Relaxed structures from a DFT study of the gas-phase oxidative addition Ir(CH2CHCH2)(CO)2 + SiH2Cl2 → Ir(CH2CHCH2)(SiH2Cl)Cl(CO)2

They can include metastable forms and fragments. Learned potentials proposed many of the starting structures.

A free molecule (5 C, 2 Cl, 7 H, 1 Ir, 2 O and 1 Si atoms, singlet), relaxed in ωB97X-D3(BJ):
18
pbc="F F F"
Ir -0.309 -0.153 0.293
C 0.712 0.795 -1.358
H 0.737 0.04 -2.149
H 1.656 1.323 -1.201
C -0.499 1.559 -1.162
H -0.407 2.55 -0.699
C -1.766 0.983 -1.201
H -1.975 0.117 -1.834
H -2.624 1.565 -0.853
C 0.268 1.108 1.558
O 0.627 1.867 2.327
C -1.49 -1.082 1.516
O -2.154 -1.677 2.218
Cl -0.642 -2.02 -1.16
Si 1.535 -1.567 0.729
H 2.379 -1.743 -0.471
H 1.123 -2.879 1.274
Cl 2.83 -0.787 2.173
